Relaxed crystal structures

BaV8O21 (P-1), relaxed in r2SCAN+U:
{"group": "P-1", "cell": {"a": 7.114, "b": 7.741, "c": 14.869, "alpha": 89.08, "beta": 89.87, "gamma": 76.86}, "sites": [["Ba", "2i", 0.2367, 0.0528, 0.689], ["V", "2i", 0.0448, 0.8195, 0.9249], ["V", "2i", 0.0828, 0.6638, 0.5213], ["V", "2i", 0.0721, 0.6197, 0.7294], ["V", "2i", 0.1568, 0.3767, 0.9276], ["V", "2i", 0.3426, 0.6255, 0.0724], ["V", "2i", 0.4297, 0.381, 0.2689], ["V", "2i", 0.4117, 0.3396, 0.4762], ["V", "2i", 0.4549, 0.1805, 0.0753], ["O", "1a", 0, 0, 0], ["O", "1d", 0.5, 0, 0], ["O", "2i", 0.0252, 0.9095, 0.8264], ["O", "2i", 0.0315, 0.8154, 0.4454], ["O", "2i", 0.064, 0.7699, 0.6242], ["O", "2i", 0.0959, 0.6113, 0.0335], ["O", "2i", 0.1072, 0.5716, 0.8589], ["O", "2i", 0.1423, 0.4236, 0.4666], ["O", "2i", 0.1337, 0.4253, 0.6878], ["O", "2i", 0.1721, 0.3336, 0.261], ["O", "2i", 0.1912, 0.2344, 0.049], ["O", "2i", 0.1931, 0.2232, 0.8555], ["O", "2i", 0.303, 0.7781, 0.1428], ["O", "2i", 0.3087, 0.7651, 0.9517], ["O", "2i", 0.3215, 0.6862, 0.7429], ["O", "2i", 0.3526, 0.5863, 0.523], ["O", "2i", 0.3896, 0.5704, 0.3124], ["O", "2i", 0.3928, 0.4274, 0.1407], ["O", "2i", 0.4026, 0.387, 0.9653], ["O", "2i", 0.4322, 0.1911, 0.5537], ["O", "2i", 0.449, 0.2288, 0.3752], ["O", "2i", 0.4833, 0.0895, 0.1735]]}

V25O32 (P1), relaxed in r2SCAN+U:
{"group": "P1", "cell": {"a": 8.397, "b": 9.374, "c": 9.381, "alpha": 79.14, "beta": 63.73, "gamma": 64.07}, "sites": [["V", "1a", 0, 0, 0], ["V", "1a", 0.001, 0.1343, 0.6178], ["V", "1a", 0.1238, 0.2699, 0.9837], ["V", "1a", 0.1274, 0.497, 0.7569], ["V", "1a", 0.1281, 0.0155, 0.2366], ["V", "1a", 0.1296, 0.7562, 0.494], ["V", "1a", 0.2518, 0.2567, 0.2504], ["V", "1a", 0.2598, 0.7614, 0.7369], ["V", "1a", 0.2619, 0.6323, 0.1146], ["V", "1a", 0.3729, 0.2592, 0.4879], ["V", "1a", 0.3744, 0.9939, 0.7383], ["V", "1a", 0.4909, 0.7578, 0.2619], ["V", "1a", 0.5062, 0.2595, 0.7528], ["V", "1a", 0.5072, 0.9938, 0.9899], ["V", "1a", 0.514, 0.497, 0.4852], ["V", "1a", 0.6246, 0.256, 0.9925], ["V", "1a", 0.6283, 0.9874, 0.2632], ["V", "1a", 0.6313, 0.5183, 0.7348], ["V", "1a", 0.739, 0.7656, 0.7573], ["V", "1a", 0.7449, 0.2625, 0.2589], ["V", "1a", 0.7549, 0.5014, 0.9966], ["V", "1a", 0.7653, 0.9909, 0.499], ["V", "1a", 0.8817, 0.5146, 0.26], ["V", "1a", 0.887, 0.7601, 0.994], ["V", "1a", 0.9931, 0.5163, 0.494], ["O", "1a", 0.0013, 0.004, 0.486], ["O", "1a", 0.0115, 0.2673, 0.2262], ["O", "1a", 0.0167, 0.7386, 0.746], ["O", "1a", 0.1238, 0.9988, 0.7514], ["O", "1a", 0.1275, 0.2677, 0.49], ["O", "1a", 0.1311, 0.5027, 0.2531], ["O", "1a", 0.1307, 0.7603, 0.9847], ["O", "1a", 0.2403, 0.028, 0.9853], ["O", "1a", 0.2399, 0.5055, 0.5143], ["O", "1a", 0.256, 0.7666, 0.2474], ["O", "1a", 0.2702, 0.2504, 0.737], ["O", "1a", 0.3816, 0.7365, 0.4929], ["O", "1a", 0.3833, 0.2406, 0.9983], ["O", "1a", 0.3872, 0.0048, 0.2345], ["O", "1a", 0.3883, 0.5101, 0.7267], ["O", "1a", 0.499, 0.7505, 0.7487], ["O", "1a", 0.5115, 0.2355, 0.2443], ["O", "1a", 0.5199, 0.0155, 0.4923], ["O", "1a", 0.5198, 0.4984, 0.9775], ["O", "1a", 0.6137, 0.0086, 0.7457], ["O", "1a", 0.6174, 0.2496, 0.5047], ["O", "1a", 0.6374, 0.7528, 0.005], ["O", "1a", 0.6422, 0.5091, 0.2463], ["O", "1a", 0.7411, 0.7589, 0.238], ["O", "1a", 0.7419, 0.0028, 0.0171], ["O", "1a", 0.7419, 0.2716, 0.7538], ["O", "1a", 0.7524, 0.5016, 0.5016], ["O", "1a", 0.8651, 0.2494, 0.0142], ["O", "1a", 0.8662, 0.0179, 0.2527], ["O", "1a", 0.8703, 0.525, 0.7439], ["O", "1a", 0.8732, 0.7611, 0.5175], ["O", "1a", 0.9953, 0.5151, 0.0046]]}

V2O5 (P-3m1), relaxed in r2SCAN+U:
{"group": "P-3m1", "cell": {"a": 5.839, "c": 4.561}, "sites": [["V", "2d", "1/3", "2/3", 0.1127], ["O", "2d", "1/3", "2/3", 0.4594], ["O", "3e", 0.5, 0, 0]]}
